Relaxed structures from a DFT study of an O vacancy holding one H in amorphous InGaZnO4 (cooled at 270 K/ps)

They can include metastable forms and reference structures, such as a clean host or a free molecule. Learned potentials proposed many of the starting structures, and made any amorphous part.

A periodic cell (Ga24HIn24O95Zn24, charge +1), relaxed in HSE06:
168
Lattice="13.0541 0 0 0 13.0541 0 0 0 13.0541" pbc="T T T"
O 9.608 2.2 0.082
O 11.265 4.193 0.228
O 4.249 11.803 0.443
O 9.905 11.802 0.362
In 4.816 7.05 0.504
O 9.691 8.161 0.731
O 7.259 10.219 0.689
In 2.257 12.432 0.948
O 0.2 2.539 0.994
Zn 3.769 3.865 0.988
Zn 6.707 4.625 1
Zn 9.327 0.467 1.12
O 2.09 10.152 1.134
O 0.121 12.151 1.116
Ga 11.339 2.585 1.232
O 4.702 9.2 1.288
In 9.226 10.103 1.283
O 8.752 4.836 1.411
Ga 0.273 10.135 1.542
Zn 6.523 1.604 1.688
Zn 12.316 6.927 1.729
O 6.306 6.362 1.779
O 5.535 3.26 1.884
Zn 9.373 6.652 1.944
In 5.686 10.986 1.903
O 0.499 5.28 2.015
O 11.04 0.875 2.069
O 2.843 0.873 2.24
O 3.128 7.162 2.256
Ga 3.118 9.005 2.277
O 12.91 8.571 2.447
O 5.646 0.003 2.565
O 8.209 1.112 2.59
In 1.462 2.37 2.722
O 2.879 4.139 2.728
Ga 2.041 5.843 2.897
Ga 12.357 12.771 2.863
O 11.112 3.275 2.998
Zn 9.313 4.216 3.116
O 11.023 6.28 3.076
O 9.975 9.99 3.171
O 12.965 10.979 3.292
Ga 6.659 6.416 3.545
Zn 4.716 3.687 3.611
O 3.172 10.207 3.608
Zn 4.039 0.473 3.682
O 0.519 0.779 3.729
O 8.465 6.186 3.748
O 6.807 10.819 3.661
In 12.437 4.762 3.823
In 10.036 1.434 4.019
In 11.827 9.26 4.093
H 11.279 12.727 4.131
In 7.048 13.038 4.154
O 5.455 5.272 4.38
O 1.067 6.26 4.418
O 6.008 7.904 4.425
Zn 1.44 10.894 4.416
O 0.862 3.301 4.624
O 9.1 3.221 4.714
Ga 9.339 10.826 4.677
O 8.977 12.616 4.679
O 4.005 2.239 4.753
Ga 6.621 9.537 4.98
In 10.006 6.404 5.168
O 5.106 12.859 5.306
Zn 13.01 1.616 5.388
O 6.926 1.841 5.48
In 4.492 6.753 5.476
O 0.481 9.264 5.499
Zn 3.504 9.907 5.494
O 11.481 5 5.643
O 10.99 8.131 5.568
Ga 1.228 7.564 5.731
O 8.265 9.779 5.743
O 10.918 10.766 5.709
O 2.997 8.062 5.761
O 2.467 11.538 5.875
O 11.193 1.472 5.968
In 2.521 3.13 6.03
Ga 5.291 1.468 6.163
Ga 8.022 3.185 6.165
O 5.309 9.891 6.242
O 3.436 5.051 6.363
Zn 10.692 12.559 6.416
O 7.008 4.547 6.827
Zn 9.614 8.799 6.836
O 1.346 1.386 6.853
Zn 5.175 4.435 6.935
O 9.017 6.933 6.914
Zn 12.419 10.198 6.872
Zn 4.938 11.771 6.939
Zn 1.356 12.477 7.078
O 9.236 0.411 7.315
O 4.432 2.644 7.328
In 12.631 4.828 7.273
O 0.883 6.631 7.325
O 5.365 6.825 7.377
O 12.367 12.177 7.553
Ga 10.462 1.854 7.733
O 9.12 3.164 7.748
O 1.419 3.853 7.776
O 5.879 0.415 7.855
In 7.353 6.435 7.894
Zn 2.496 5.589 8.029
In 5.019 8.779 8.154
O 12.007 3.015 8.349
Zn 7.77 12.958 8.28
Ga 1.125 2.16 8.583
O 12.707 9.284 8.57
O 9.779 9.694 8.624
O 4.636 10.822 8.593
O 7.003 8.463 8.808
O 1.742 11.732 8.78
Zn 13.02 7.329 8.994
O 3.168 8.395 8.987
O 12.021 5.694 9.088
In 4.761 1.623 9.165
Ga 12.15 12.798 9.296
O 10.695 0.887 9.385
Ga 8.568 3.709 9.433
Ga 8.149 9.715 9.473
In 1.768 9.825 9.47
O 7.405 11.436 9.483
O 2.745 1.802 9.554
O 7.573 5.225 9.576
Ga 11.279 9.748 9.673
O 0.436 0.914 9.836
O 3.065 5.55 9.837
Ga 11.797 4.093 9.933
Ga 5.611 11.401 9.993
O 8.012 2.09 10.279
O 11.761 11.363 10.433
In 2.433 12.824 10.367
O 4.711 12.949 10.539
O 5.244 2.98 10.633
O 10.103 3.714 10.577
Zn 2.882 7.292 10.598
O 0.946 8.098 10.57
O 11.192 8.411 10.974
O 0.056 3.663 11.121
In 10.064 1.636 11.192
In 3.645 4.203 11.206
O 2.36 10.851 11.21
O 8.507 9.167 11.259
Zn 7.355 5.987 11.366
O 5.551 10.198 11.394
Ga 6.794 2.599 11.593
O 9.284 6.104 11.871
Ga 9.708 7.843 11.949
In 0.59 1.836 11.998
Ga 12.811 8.274 11.967
O 11.809 0.795 12.066
O 6.422 7.46 12.187
Ga 6.887 9.214 12.218
O 2.148 0.539 12.281
O 7.538 4.132 12.283
O 3.392 7.896 12.302
Zn 5.021 0.12 12.453
In 3.669 9.931 12.467
In 11.794 11.834 12.528
O 2.272 3.706 12.686
O 6.421 1.291 12.806
Ga 9.483 4.405 12.759
O 4.721 5.056 12.821
O 12.772 6.737 12.906
O 12.5 9.836 12.938
In 0.283 4.683 13.011

A periodic cell (Ga24HIn24O95Zn24, charge +1), relaxed in r2SCAN:
168
Lattice="13.0541 0 0 0 13.0541 0 0 0 13.0541" pbc="T T T"
O 9.664 1.986 0.227
O 11.184 4.224 0.173
O 9.957 11.759 0.381
In 4.708 6.952 0.503
O 4.202 11.851 0.498
O 9.733 8.168 0.727
O 7.221 10.223 0.724
O 13.051 2.385 0.945
Zn 6.733 4.647 1.009
In 2.351 12.762 1.035
Zn 3.928 3.458 1.065
Ga 11.206 2.591 1.192
O 4.71 9.169 1.236
O 2.134 10.115 1.189
O 0.231 12.242 1.172
Zn 9.401 0.305 1.299
In 9.2 10.093 1.313
O 8.762 4.907 1.351
Ga 0.348 10.226 1.605
Zn 6.628 1.583 1.714
O 3.084 1.687 1.735
O 6.272 6.376 1.76
Zn 12.294 7.038 1.758
Zn 9.409 6.689 1.933
O 5.742 3.261 1.997
O 0.57 5.034 1.989
In 5.618 10.952 1.983
O 3.102 7.159 2.202
Ga 3.147 8.982 2.286
In 1.471 2.882 2.352
O 11.016 0.633 2.451
O 12.971 8.633 2.493
O 5.661 0.009 2.569
O 8.234 1.08 2.668
O 3.05 4.309 2.787
O 10.957 3.263 2.928
Ga 2.042 5.871 2.9
Ga 12.632 12.915 2.931
O 11.066 6.303 3.042
Zn 9.168 4.24 3.079
O 9.969 9.905 3.195
O 2.427 12.68 3.253
O 13.024 11.071 3.394
H 1.737 0.264 3.539
Zn 4.086 0.692 3.491
Ga 6.668 6.458 3.515
Zn 4.813 3.715 3.66
O 8.485 6.237 3.691
O 3.399 10.085 3.673
O 6.834 10.798 3.705
In 12.361 4.709 3.771
In 9.925 1.526 4.092
In 11.883 9.314 4.146
In 7.046 12.978 4.227
Zn 1.741 11.052 4.292
O 0.805 3.094 4.4
O 5.592 5.255 4.431
O 0.95 6.199 4.367
O 6.004 7.904 4.444
O 4.05 2.231 4.71
O 9.023 3.358 4.746
Ga 9.327 10.765 4.685
O 9.054 12.575 4.666
Ga 6.59 9.534 5.046
Zn 13.012 1.348 5.096
In 9.991 6.409 5.156
O 5.135 12.808 5.34
O 6.92 1.82 5.491
In 4.531 6.67 5.504
O 11.424 4.947 5.593
O 10.976 8.14 5.606
O 0.506 9.216 5.551
Zn 3.416 9.661 5.56
O 10.979 10.802 5.627
Ga 1.134 7.475 5.727
O 2.926 7.856 5.695
O 8.253 9.773 5.808
O 11.189 1.417 5.874
In 2.467 3.051 5.895
O 2.579 11.383 6.053
Ga 5.296 1.388 6.212
Ga 7.931 3.21 6.189
O 3.376 4.974 6.324
O 5.247 9.799 6.288
Zn 10.649 12.535 6.414
O 1.306 1.282 6.702
Zn 4.584 11.683 6.837
O 6.892 4.505 6.922
O 8.962 6.89 6.903
Zn 9.583 8.745 6.885
Zn 12.413 10.175 6.868
Zn 5.067 4.351 7.011
Zn 1.282 12.383 7.048
O 9.19 0.403 7.267
O 4.33 2.564 7.307
In 12.544 4.787 7.257
O 0.82 6.549 7.332
O 5.286 6.779 7.45
O 12.302 12.157 7.555
Ga 10.395 1.836 7.711
O 1.341 3.754 7.673
O 9.021 3.13 7.764
O 5.888 0.448 7.903
In 7.293 6.408 7.911
Zn 2.436 5.492 8.005
In 4.984 8.766 8.204
O 11.807 3.043 8.291
Zn 7.729 12.943 8.255
Ga 1.187 2.057 8.47
O 12.674 9.248 8.56
O 9.747 9.675 8.641
O 4.521 10.83 8.601
O 6.978 8.434 8.837
O 1.614 11.731 8.797
O 3.097 8.326 8.943
Zn 12.958 7.292 9.001
O 11.886 5.706 9.054
In 4.769 1.62 9.193
Ga 12.101 12.816 9.302
O 10.604 0.869 9.385
In 1.731 9.794 9.434
O 2.733 1.746 9.52
Ga 8.469 3.662 9.45
Ga 8.108 9.713 9.492
O 7.358 11.423 9.465
O 7.494 5.193 9.6
Ga 11.268 9.769 9.667
O 0.374 0.976 9.754
O 2.953 5.477 9.837
Ga 11.646 4.088 9.879
Ga 5.56 11.394 9.972
O 7.941 2.051 10.326
O 11.763 11.367 10.439
In 2.429 12.774 10.364
O 9.988 3.705 10.645
Zn 2.829 7.247 10.572
O 0.897 8.058 10.569
O 4.695 12.941 10.577
O 5.174 3.001 10.673
O 12.992 3.716 11.034
O 11.188 8.476 11.015
In 9.993 1.581 11.239
O 2.324 10.8 11.182
In 3.51 4.159 11.277
Zn 7.279 6.035 11.328
O 8.433 9.2 11.294
O 5.487 10.21 11.406
Ga 6.727 2.63 11.625
O 9.232 6.198 11.76
In 0.556 1.899 11.907
Ga 9.677 7.925 11.939
O 11.807 0.77 11.986
Ga 12.819 8.341 11.994
O 2.068 0.546 12.219
O 6.329 7.44 12.184
O 7.532 4.158 12.275
O 3.332 7.85 12.274
Ga 6.795 9.209 12.264
Zn 5.079 0.072 12.477
In 3.587 9.926 12.515
Ga 9.457 4.566 12.648
In 11.864 11.852 12.555
O 2.042 3.646 12.675
O 6.405 1.316 12.846
In 0.167 4.762 12.89
O 4.614 4.88 12.93
O 12.765 6.811 12.977
O 12.559 9.888 12.996

A periodic cell (Ga24HIn24O95Zn24, charge +1), relaxed in HSE06:
168
Lattice="13.0541 0 0 0 13.0541 0 0 0 13.0541" pbc="T T T"
O 9.714 1.986 0.227
O 11.164 4.302 0.157
O 9.986 11.752 0.383
In 4.726 6.962 0.502
O 4.178 11.866 0.52
O 9.713 8.178 0.729
O 7.236 10.237 0.743
O 13.028 2.426 0.905
Zn 6.731 4.652 1.029
In 2.361 12.855 1.015
Zn 3.917 3.464 1.078
Ga 11.204 2.691 1.158
O 4.722 9.182 1.246
O 2.128 10.028 1.169
O 0.266 12.242 1.165
Zn 9.453 0.315 1.31
In 9.216 10.106 1.315
O 8.757 4.904 1.351
Ga 0.362 10.223 1.589
Zn 6.607 1.569 1.739
O 3.012 1.741 1.667
Zn 12.283 7.034 1.75
O 6.284 6.394 1.762
Zn 9.384 6.692 1.939
O 5.738 3.26 1.998
O 0.562 5.033 1.972
In 5.622 10.957 1.981
O 3.112 7.14 2.191
Ga 3.156 8.958 2.279
In 1.429 2.887 2.35
O 11.005 0.553 2.535
O 12.901 8.655 2.469
O 5.643 0 2.61
O 8.232 1.055 2.667
O 3.026 4.294 2.787
O 10.975 3.257 2.917
Ga 2.042 5.859 2.879
Ga 12.654 12.904 2.924
O 11.049 6.284 3.027
Zn 9.2 4.245 3.087
O 9.953 9.932 3.199
O 2.451 12.71 3.233
O 13.05 11.067 3.383
H 1.762 0.287 3.519
Ga 6.659 6.451 3.522
Zn 4.119 0.564 3.698
Zn 4.792 3.691 3.658
O 8.476 6.214 3.706
O 3.374 10.057 3.669
O 6.781 10.803 3.723
In 12.36 4.725 3.765
In 9.922 1.494 4.098
In 11.877 9.336 4.137
In 7.055 12.972 4.226
O 0.942 6.199 4.334
Zn 1.764 11.077 4.251
O 0.803 3.121 4.399
O 5.55 5.261 4.402
O 6.016 7.886 4.471
O 4.046 2.226 4.74
O 9.038 3.32 4.738
Ga 9.331 10.767 4.705
O 9.027 12.566 4.692
Ga 6.572 9.531 5.05
Zn 13.018 1.375 5.084
In 9.988 6.428 5.152
O 5.136 12.819 5.392
O 6.925 1.811 5.488
In 4.54 6.654 5.523
Zn 3.375 9.614 5.546
O 11.437 4.993 5.583
O 10.918 8.177 5.565
O 0.477 9.167 5.554
O 10.991 10.815 5.62
Ga 1.126 7.441 5.715
O 2.917 7.806 5.681
O 8.233 9.783 5.807
O 11.194 1.413 5.871
In 2.47 3.056 5.88
O 2.566 11.361 6.036
Ga 7.931 3.213 6.17
Ga 5.347 1.382 6.287
O 3.385 4.951 6.342
O 5.21 9.769 6.277
Zn 10.693 12.54 6.423
O 1.341 1.268 6.67
Zn 4.531 11.633 6.822
O 6.9 4.539 6.85
O 8.967 6.88 6.907
Zn 9.547 8.743 6.888
Zn 12.403 10.145 6.866
Zn 5.082 4.336 7.025
Zn 1.283 12.371 7.059
O 9.224 0.375 7.286
O 4.369 2.563 7.345
In 12.525 4.78 7.258
O 0.815 6.521 7.322
O 5.301 6.785 7.451
O 12.323 12.145 7.577
Ga 10.369 1.841 7.709
O 1.32 3.721 7.66
O 8.957 3.093 7.774
In 7.299 6.401 7.897
O 5.948 0.492 7.95
Zn 2.417 5.456 8.009
In 5.001 8.765 8.203
O 11.721 3.091 8.269
Zn 7.767 12.931 8.288
Ga 1.245 2.015 8.435
O 12.674 9.25 8.571
O 4.583 10.825 8.598
O 9.749 9.663 8.653
O 6.986 8.432 8.836
O 1.672 11.712 8.792
O 3.117 8.36 8.944
O 11.885 5.715 9.045
Zn 12.959 7.294 8.99
In 4.796 1.619 9.229
Ga 12.088 12.837 9.311
O 10.599 0.894 9.395
In 1.732 9.791 9.449
O 2.763 1.661 9.471
Ga 8.446 3.65 9.461
Ga 8.114 9.706 9.503
O 7.379 11.416 9.492
O 7.466 5.18 9.579
O 0.369 1.001 9.71
Ga 11.269 9.776 9.673
O 2.977 5.482 9.832
Ga 11.609 4.106 9.864
Ga 5.583 11.391 9.985
O 7.939 2.055 10.364
O 11.762 11.376 10.432
In 2.453 12.753 10.364
O 9.962 3.72 10.646
Zn 2.848 7.263 10.558
O 0.903 8.063 10.564
O 4.714 12.932 10.587
O 5.159 2.992 10.715
O 12.924 3.713 11.036
O 11.187 8.489 11.026
In 10.009 1.603 11.242
O 2.353 10.791 11.178
In 3.529 4.203 11.293
Zn 7.268 6.048 11.305
O 8.427 9.209 11.303
O 5.498 10.243 11.445
Ga 6.725 2.629 11.657
O 9.213 6.226 11.741
O 11.82 0.753 11.94
In 0.54 1.915 11.872
Ga 9.673 7.944 11.944
Ga 12.825 8.348 11.989
O 2.022 0.544 12.178
O 6.338 7.457 12.19
O 7.519 4.173 12.278
O 3.377 7.859 12.26
Ga 6.798 9.224 12.284
Zn 5.111 0.038 12.48
In 3.584 9.929 12.533
In 11.879 11.856 12.548
O 2.011 3.681 12.597
Ga 9.433 4.61 12.637
O 6.414 1.305 12.863
In 0.165 4.778 12.862
O 4.597 4.897 12.95
O 12.787 6.82 12.97
O 12.584 9.905 12.971

A periodic cell (Ga24HIn24O95Zn24, charge +1), relaxed in r2SCAN:
168
Lattice="13.0541 0 0 0 13.0541 0 0 0 13.0541" pbc="T T T"
O 11.11 4.33 0.036
O 9.664 1.93 0.203
O 10.004 11.742 0.328
In 4.667 6.894 0.47
O 4.245 11.809 0.468
O 12.87 2.515 0.719
O 9.7 8.161 0.693
O 7.221 10.21 0.729
Zn 3.474 3.568 0.921
Zn 6.653 4.571 0.954
O 0.297 12.211 1.044
In 2.459 12.81 1.037
Ga 11.05 2.792 1.086
O 4.729 9.12 1.226
O 2.157 10.043 1.197
Zn 9.483 0.261 1.303
O 8.738 4.9 1.299
In 9.216 10.096 1.279
O 2.963 1.778 1.41
H 0.259 2.012 1.426
Ga 0.373 10.251 1.541
Zn 6.556 1.526 1.739
O 6.259 6.328 1.691
Zn 12.348 7.045 1.758
O 0.428 5.283 1.893
Zn 9.4 6.676 1.902
O 5.766 3.219 1.986
In 5.607 10.909 2.007
O 3.119 7.108 2.256
Ga 3.179 8.934 2.297
O 12.906 8.717 2.456
O 11.062 0.491 2.553
O 8.251 0.998 2.637
O 5.636 13.016 2.676
Ga 12.814 13.014 2.742
O 2.864 4.199 2.76
Ga 1.982 5.805 2.844
O 10.938 3.253 2.86
O 11.026 6.294 3.014
Zn 9.125 4.255 3.055
In 1.878 2.079 3.159
O 9.978 9.953 3.174
O 2.485 12.873 3.164
O 0.05 11.213 3.381
Zn 4.675 3.674 3.498
Ga 6.625 6.375 3.454
O 3.497 10.13 3.62
In 12.395 4.678 3.682
O 8.447 6.174 3.669
O 6.851 10.782 3.73
Zn 4.157 0.308 3.943
In 9.952 1.478 4.039
In 11.918 9.439 4.128
Zn 1.886 11.294 4.104
In 7.114 12.961 4.212
O 5.492 5.195 4.348
O 0.918 6.19 4.341
O 6.007 7.856 4.377
O 3.644 2.201 4.475
O 0.76 3.184 4.72
O 9.049 3.287 4.678
Ga 9.295 10.736 4.68
O 9.072 12.561 4.76
Ga 6.567 9.479 5.03
In 10.04 6.446 5.056
In 4.523 6.665 5.44
O 6.979 1.788 5.518
O 11.406 4.904 5.506
O 11.033 8.162 5.544
O 0.541 9.259 5.53
Zn 3.274 9.648 5.488
O 5.22 12.812 5.543
O 2.899 7.828 5.648
Zn 12.893 1.831 5.738
Ga 1.093 7.492 5.657
O 10.948 10.79 5.664
O 8.241 9.707 5.787
O 11.103 1.384 5.918
O 2.602 11.473 5.958
In 2.573 3.089 6.075
Ga 7.999 3.223 6.14
O 5.165 9.722 6.22
O 3.448 4.994 6.399
Zn 10.553 12.483 6.473
Ga 5.619 1.248 6.562
O 6.956 4.527 6.821
Zn 9.639 8.743 6.849
Zn 12.462 10.215 6.838
Zn 4.478 11.546 6.823
O 1.371 1.366 6.92
O 9.052 6.877 6.859
Zn 5.145 4.367 6.997
Zn 1.323 12.438 7.05
In 12.565 4.857 7.147
O 4.413 2.491 7.265
O 0.8 6.617 7.292
O 9.173 0.385 7.39
O 5.364 6.779 7.362
O 12.365 12.202 7.524
Ga 10.384 1.833 7.724
O 9.045 3.143 7.744
O 1.346 3.899 7.715
In 7.366 6.42 7.842
Zn 2.453 5.662 7.995
O 6.044 0.569 8.231
O 11.9 3.018 8.2
In 5.015 8.721 8.162
O 12.674 9.264 8.523
Ga 1.165 2.281 8.628
O 9.735 9.713 8.606
O 4.621 10.789 8.58
Zn 7.881 0.016 8.651
O 1.813 11.642 8.703
O 7.014 8.432 8.805
O 11.805 5.719 8.93
O 3.121 8.276 8.885
Zn 12.894 7.286 8.96
In 4.622 1.649 9.296
Ga 12.163 12.846 9.282
O 10.709 0.926 9.376
Ga 8.438 3.643 9.427
In 1.708 9.695 9.371
O 7.44 5.162 9.526
Ga 8.111 9.72 9.497
Ga 11.259 9.792 9.62
O 7.39 11.442 9.612
O 0.561 0.887 9.72
O 2.702 2.327 9.759
Ga 11.615 4.114 9.772
O 3.08 5.544 9.773
Ga 5.565 11.396 9.987
O 8.014 1.971 10.302
O 11.814 11.376 10.371
In 2.362 12.583 10.418
O 0.878 7.986 10.503
O 9.975 3.718 10.558
Zn 2.862 7.243 10.579
O 4.564 12.904 10.567
O 5.266 2.978 10.701
O 12.928 3.706 10.935
O 11.167 8.503 10.958
In 3.477 4.075 11.114
In 10.079 1.623 11.229
Zn 7.191 6.049 11.232
O 2.228 10.64 11.178
O 8.407 9.212 11.294
O 5.453 10.2 11.406
Ga 6.793 2.544 11.634
O 9.15 6.255 11.639
In 0.659 1.938 11.791
O 11.895 0.757 11.865
Ga 9.668 7.951 11.906
Ga 12.811 8.35 11.93
O 6.264 7.437 12.127
O 2.064 0.484 12.166
O 7.523 4.144 12.206
O 3.266 7.832 12.298
Ga 6.767 9.198 12.271
Zn 5.1 0.052 12.462
O 1.944 3.706 12.504
In 3.571 9.893 12.532
In 11.902 11.851 12.486
Ga 9.376 4.68 12.57
O 6.498 1.206 12.834
In 0.148 4.82 12.826
O 4.487 4.848 12.879
O 12.646 6.839 12.896
O 12.587 9.891 12.927

A periodic cell (Ga24HIn24O95Zn24, charge +1), relaxed in HSE06:
168
Lattice="13.0541 0 0 0 13.0541 0 0 0 13.0541" pbc="T T T"
O 4.544 4.896 0.017
O 11.095 4.308 0.077
O 9.727 1.944 0.233
O 9.994 11.711 0.356
O 4.2 11.881 0.478
O 12.992 2.584 0.618
In 4.703 6.973 0.552
O 9.666 8.171 0.725
O 7.213 10.246 0.743
In 2.364 12.878 0.936
Zn 3.144 3.696 1
Zn 6.579 4.601 1.028
H 0.828 2.34 1.056
Ga 11.177 2.746 1.098
O 0.255 12.217 1.062
O 4.724 9.184 1.218
O 2.134 10.047 1.163
Zn 9.51 0.268 1.286
In 9.189 10.095 1.312
O 2.262 1.943 1.401
O 8.711 4.945 1.363
Ga 0.36 10.237 1.535
Zn 6.628 1.556 1.759
O 6.246 6.359 1.806
Zn 12.315 7.007 1.754
O 0.442 5.293 1.893
Zn 9.351 6.723 1.978
In 5.588 10.95 2.004
O 5.811 3.202 2.085
O 3.092 7.18 2.226
Ga 3.165 8.986 2.271
O 12.844 8.706 2.421
O 11.061 0.497 2.548
O 8.286 0.981 2.645
O 5.681 13.029 2.661
O 2.919 4.35 2.806
Ga 1.969 5.886 2.849
Ga 12.757 12.943 2.798
O 11.029 3.23 2.864
O 11.003 6.254 3.036
O 2.616 12.844 3.034
Zn 9.252 4.286 3.061
O 9.963 9.922 3.181
In 1.667 1.798 3.35
O 0.081 11.153 3.371
Zn 4.631 3.712 3.479
Ga 6.639 6.346 3.56
O 3.502 10.133 3.613
In 12.426 4.698 3.7
O 8.456 6.185 3.749
O 6.804 10.774 3.724
Zn 4.217 0.345 3.922
In 9.943 1.475 4.028
Zn 1.937 11.337 4.032
In 11.918 9.386 4.128
In 7.143 12.932 4.19
O 0.893 6.234 4.326
O 3.539 2.173 4.414
O 6.008 7.839 4.444
O 5.488 5.171 4.46
O 9.109 3.301 4.676
Ga 9.316 10.703 4.694
O 9.081 12.524 4.719
O 0.748 3.243 4.752
Ga 6.542 9.49 5.034
In 10.043 6.42 5.126
O 7.023 1.798 5.466
O 11.466 4.952 5.536
In 4.509 6.689 5.486
O 10.944 8.187 5.542
Zn 3.244 9.64 5.47
O 5.252 12.818 5.525
Zn 12.873 1.75 5.593
O 2.882 7.824 5.637
O 0.485 9.181 5.566
O 10.985 10.79 5.612
Ga 1.095 7.449 5.701
O 8.211 9.732 5.796
O 11.083 1.38 5.884
O 2.584 11.464 5.918
In 2.569 3.071 6.048
Ga 8.035 3.231 6.117
O 5.134 9.733 6.215
O 3.441 4.962 6.392
Zn 10.608 12.488 6.415
Ga 5.697 1.234 6.536
Zn 5.199 4.294 6.737
O 1.334 1.277 6.765
O 7.002 4.54 6.805
Zn 4.455 11.555 6.788
O 9.015 6.849 6.904
Zn 9.553 8.712 6.869
Zn 12.393 10.136 6.852
Zn 1.271 12.36 7.026
O 4.485 2.483 7.186
In 12.608 4.776 7.176
O 9.202 0.348 7.324
O 0.857 6.525 7.316
O 5.343 6.831 7.379
O 12.317 12.157 7.541
Ga 10.352 1.818 7.719
O 8.99 3.094 7.756
O 1.389 3.76 7.769
In 7.315 6.407 7.865
Zn 2.497 5.541 8.025
O 6.162 0.6 8.195
O 11.814 3.018 8.174
In 5.011 8.768 8.165
Ga 1.218 2.055 8.493
O 12.663 9.234 8.55
O 9.727 9.667 8.624
O 4.67 10.845 8.564
Zn 7.947 12.94 8.57
O 1.757 11.666 8.712
O 6.987 8.428 8.832
O 11.872 5.688 8.936
O 3.125 8.384 8.915
Zn 12.946 7.265 8.961
In 4.789 1.676 9.266
Ga 12.054 12.818 9.278
O 10.587 0.891 9.391
O 2.775 1.643 9.431
Ga 8.435 3.658 9.433
In 1.69 9.764 9.428
Ga 8.117 9.676 9.524
O 7.432 5.173 9.553
Ga 11.246 9.752 9.637
O 7.431 11.404 9.612
O 0.373 0.938 9.682
Ga 11.61 4.085 9.758
O 3.137 5.573 9.799
Ga 5.611 11.395 9.993
In 2.494 12.705 10.311
O 7.962 2.047 10.36
O 11.751 11.352 10.379
O 9.977 3.706 10.535
O 0.892 8.029 10.525
Zn 2.877 7.317 10.556
O 4.722 12.934 10.576
O 5.199 3.011 10.749
O 12.901 3.697 10.952
O 11.155 8.486 10.989
O 2.339 10.765 11.146
In 10.015 1.648 11.239
In 3.666 4.338 11.283
Zn 7.234 6.062 11.274
O 8.409 9.188 11.318
O 5.484 10.223 11.428
In 0.508 1.873 11.691
Ga 6.764 2.603 11.683
O 9.177 6.234 11.687
O 11.794 0.717 11.88
Ga 9.666 7.936 11.947
Ga 12.799 8.332 11.941
O 2.008 0.542 12.082
O 6.309 7.443 12.206
O 7.498 4.18 12.28
O 3.353 7.862 12.281
Ga 6.776 9.212 12.298
O 2.009 3.888 12.42
Zn 5.193 0.007 12.461
In 3.58 9.933 12.519
In 11.862 11.821 12.487
Ga 9.36 4.69 12.679
In 0.121 4.8 12.811
O 6.504 1.251 12.864
O 12.631 6.819 12.889
O 12.61 9.897 12.904
